Relaxed structures: F-43m ZnTe(110) on Fm-3m BaSe(100)

5 cells of ZnTe(110) on 6 of BaSe(100), with [1-11] along [01-3]; the film is strained by +3.0% and −2.9% in the plane and −0.6% along its normal. The learned potential PET-MAD placed the film on the substrate, for up to three pairs of terminations. DFT then relaxed up to 6 Å on each side of the interface, with the rest of the substrate held and the rest of the film rigid, and the same atoms of each slab alone.

The interface (36 Ba, 36 Se, 45 Te and 45 Zn atoms), relaxed in r2SCAN+rVV10:
162
Lattice="4.6734 9.3468 0 -9.3468 9.3468 0 0 0 50.4" pbc="T T F"
Se 0.002 0.005 6.72
Ba -2.334 2.341 6.743
Se -4.672 4.679 6.72
Se 0.002 4.679 6.72
Ba -7.008 7.014 6.743
Ba -2.334 7.014 6.743
Ba 2.339 7.014 6.743
Se -4.672 9.352 6.72
Se 0.002 9.352 6.72
Ba -7.008 11.687 6.743
Ba -2.334 11.687 6.743
Se -4.672 14.026 6.72
Ba 0.003 0.005 9.973
Se -2.335 2.343 9.978
Ba -4.67 4.679 9.973
Ba 0.003 4.679 9.973
Se -7.008 7.017 9.978
Se -2.335 7.017 9.978
Se 2.338 7.017 9.978
Ba -4.67 9.352 9.973
Ba 0.003 9.352 9.973
Se -7.008 11.69 9.978
Se -2.335 11.69 9.978
Ba -4.67 14.026 9.973
Se 0 0 13.293
Ba -2.337 2.337 13.293
Se -4.673 4.673 13.293
Se 0 4.673 13.293
Ba -7.01 7.01 13.293
Ba -2.337 7.01 13.293
Ba 2.337 7.01 13.293
Se -4.673 9.347 13.293
Se 0 9.347 13.293
Ba -7.01 11.684 13.293
Ba -2.337 11.684 13.293
Se -4.673 14.02 13.293
Ba 0 0 16.598
Se -2.337 2.337 16.598
Ba -4.673 4.673 16.598
Ba 0 4.673 16.598
Se -7.01 7.01 16.598
Se -2.337 7.01 16.598
Se 2.337 7.01 16.598
Ba -4.673 9.347 16.598
Ba 0 9.347 16.598
Se -7.01 11.684 16.598
Se -2.337 11.684 16.598
Ba -4.673 14.02 16.598
Ba -7.02 11.699 19.838
Ba -2.317 2.323 19.916
Se -4.685 4.687 19.887
Se -0.048 4.708 19.928
Ba -7.006 7.006 19.897
Ba -2.366 7.029 19.899
Ba 2.35 6.997 19.878
Se -9.312 9.322 19.935
Se 0.012 9.314 19.925
Ba -2.346 11.633 19.863
Se -4.617 14.027 19.887
Se -4.727 9.32 20.008
Se 2.405 6.967 23.04
Se -2.257 11.546 23.001
Se -7.047 11.801 22.953
Ba -0.036 13.843 23.132
Ba -4.684 13.98 23.148
Se -2.279 2.356 23.174
Ba 0.052 4.715 23.224
Se -2.554 7.111 23.205
Ba 0.106 9.32 23.212
Ba 0.002 0.038 23.259
Ba -4.762 9.569 23.421
Se -2.369 16.293 23.828
Zn -2.73 6.781 25.582
Zn -2.309 15.322 26.111
Te -0.294 6.983 26.325
Te -3.502 12.878 26.334
Te 3.113 9.01 26.425
Te -7.184 10.827 26.419
Te -4.458 5.162 26.472
Zn -0.273 1.741 27.123
Zn 0.678 9.23 27.144
Zn -5.927 12.96 27.07
Te -3.887 9.013 28.292
Zn -2.963 11.426 28.505
Te -2.947 16.533 28.456
Zn -6.426 9.525 28.585
Zn -5.485 17.041 28.592
Te -1.169 3.543 28.68
Zn -3.754 3.994 28.666
Te 2.595 5.385 28.719
Zn 0.029 5.873 28.675
Te -0.306 11.008 28.651
Zn -3.319 7.842 30.574
Te -0.727 7.256 30.749
Te 3.075 9.088 30.71
Zn 0.486 9.576 30.743
Te -7.187 10.927 30.714
Te -3.454 12.82 30.707
Zn -2.332 15.201 30.661
Zn -0.413 2.084 30.766
Te -4.412 5.415 30.757
Zn -6.021 13.272 30.79
Te -1.137 3.49 32.855
Zn -3.717 3.978 32.855
Te 2.601 5.36 32.855
Zn 0.022 5.847 32.855
Zn 3.76 7.716 32.855
Te -3.941 9.099 32.855
Zn -6.521 9.586 32.855
Te -0.203 10.968 32.855
Zn -2.783 11.455 32.855
Te -3.007 16.576 32.855
Zn -0.446 2.108 34.993
Te -4.409 5.36 34.993
Te -0.67 7.229 34.993
Zn -3.25 7.716 34.993
Te 3.069 9.099 34.993
Zn 0.489 9.586 34.993
Te -7.213 10.968 34.993
Te -3.474 12.837 34.993
Zn -6.054 13.325 34.993
Zn -2.315 15.194 34.993
Te -1.137 3.49 37.131
Zn -3.717 3.978 37.132
Te 2.601 5.36 37.131
Zn 0.022 5.847 37.132
Zn 3.76 7.716 37.132
Te -3.941 9.099 37.131
Zn -6.521 9.586 37.132
Te -0.203 10.968 37.131
Zn -2.783 11.455 37.132
Te -3.007 16.576 37.131
Zn -0.439 2.099 39.238
Zn -3.243 7.707 39.238
Zn 0.496 9.577 39.238
Zn -6.047 13.316 39.238
Zn -2.308 15.185 39.238
Te -4.4 5.347 39.278
Te -0.661 7.217 39.278
Te 3.077 9.086 39.278
Te -7.204 10.956 39.278
Te -3.466 12.825 39.278
Te -1.141 3.499 41.369
Te 2.598 5.368 41.369
Te -3.945 9.107 41.369
Te -0.206 10.976 41.369
Te -3.01 16.584 41.369
Zn -3.724 3.995 41.476
Zn 0.015 5.865 41.476
Zn 3.753 7.734 41.476
Zn -6.528 9.604 41.476
Zn -2.789 11.473 41.476
Zn -0.235 1.69 42.964
Zn -3.039 7.298 42.964
Zn 0.7 9.168 42.964
Zn -5.843 12.906 42.964
Zn -2.104 14.776 42.964
Te -4.338 5.225 43.713
Te -0.599 7.095 43.713
Te 3.14 8.964 43.713
Te -7.142 10.834 43.713
Te -3.403 12.703 43.713

The strained slab of F-43m ZnTe(110) alone (45 Te and 45 Zn atoms), relaxed in r2SCAN+rVV10:
90
Lattice="4.6734 9.3468 0 -9.3468 9.3468 0 0 0 30.72" pbc="T T F"
Te -4.337 5.214 6.639
Te -0.6 7.082 6.64
Te 3.139 8.951 6.642
Te -7.139 10.822 6.641
Te -3.399 12.693 6.64
Zn -0.232 1.674 7.391
Zn -3.037 7.286 7.388
Zn 0.701 9.153 7.39
Zn -5.838 12.893 7.391
Zn -2.101 14.765 7.386
Zn -3.722 3.985 8.877
Zn 0.016 5.854 8.878
Zn 3.755 7.722 8.878
Zn -6.526 9.592 8.878
Zn -2.787 11.462 8.877
Te -1.139 3.488 8.984
Te 2.599 5.357 8.984
Te -3.942 9.096 8.983
Te -0.203 10.966 8.984
Te -3.008 16.573 8.982
Zn -0.439 2.089 11.116
Te -4.401 5.337 11.074
Te -0.662 7.207 11.074
Zn -3.243 7.698 11.116
Te 3.077 9.076 11.074
Zn 0.496 9.567 11.116
Te -7.204 10.945 11.073
Te -3.465 12.815 11.073
Zn -6.047 13.306 11.116
Zn -2.308 15.175 11.115
Te -1.138 3.484 13.223
Zn -3.718 3.971 13.223
Te 2.6 5.353 13.223
Zn 0.021 5.84 13.223
Zn 3.759 7.71 13.223
Te -3.942 9.092 13.223
Zn -6.522 9.579 13.223
Te -0.204 10.962 13.223
Zn -2.783 11.449 13.223
Te -3.008 16.57 13.223
Zn -0.447 2.102 15.361
Te -4.41 5.353 15.361
Te -0.671 7.223 15.361
Zn -3.251 7.71 15.361
Te 3.068 9.092 15.361
Zn 0.488 9.579 15.361
Te -7.214 10.961 15.361
Te -3.475 12.831 15.361
Zn -6.055 13.318 15.361
Zn -2.316 15.187 15.361
Te -1.138 3.484 17.499
Zn -3.718 3.971 17.499
Te 2.6 5.353 17.499
Zn 0.021 5.84 17.499
Zn 3.759 7.71 17.499
Te -3.942 9.092 17.499
Zn -6.522 9.579 17.499
Te -0.204 10.962 17.499
Zn -2.783 11.449 17.499
Te -3.008 16.57 17.499
Zn -0.44 2.093 19.606
Te -4.401 5.341 19.646
Te -0.662 7.21 19.646
Zn -3.244 7.701 19.606
Te 3.076 9.08 19.646
Zn 0.495 9.57 19.606
Te -7.205 10.949 19.646
Te -3.467 12.818 19.646
Zn -6.048 13.309 19.606
Zn -2.309 15.178 19.606
Te -1.141 3.492 21.737
Te 2.597 5.362 21.737
Te -3.946 9.1 21.737
Te -0.207 10.97 21.737
Te -3.011 16.578 21.737
Zn -3.725 3.989 21.844
Zn 0.014 5.858 21.844
Zn 3.752 7.728 21.844
Zn -6.529 9.597 21.844
Zn -2.79 11.466 21.844
Zn -0.235 1.684 23.331
Zn -3.04 7.292 23.331
Zn 0.699 9.161 23.331
Zn -5.844 12.9 23.331
Zn -2.105 14.769 23.331
Te -4.338 5.219 24.081
Te -0.6 7.088 24.081
Te 3.139 8.958 24.081
Te -7.143 10.827 24.081
Te -3.404 12.696 24.081
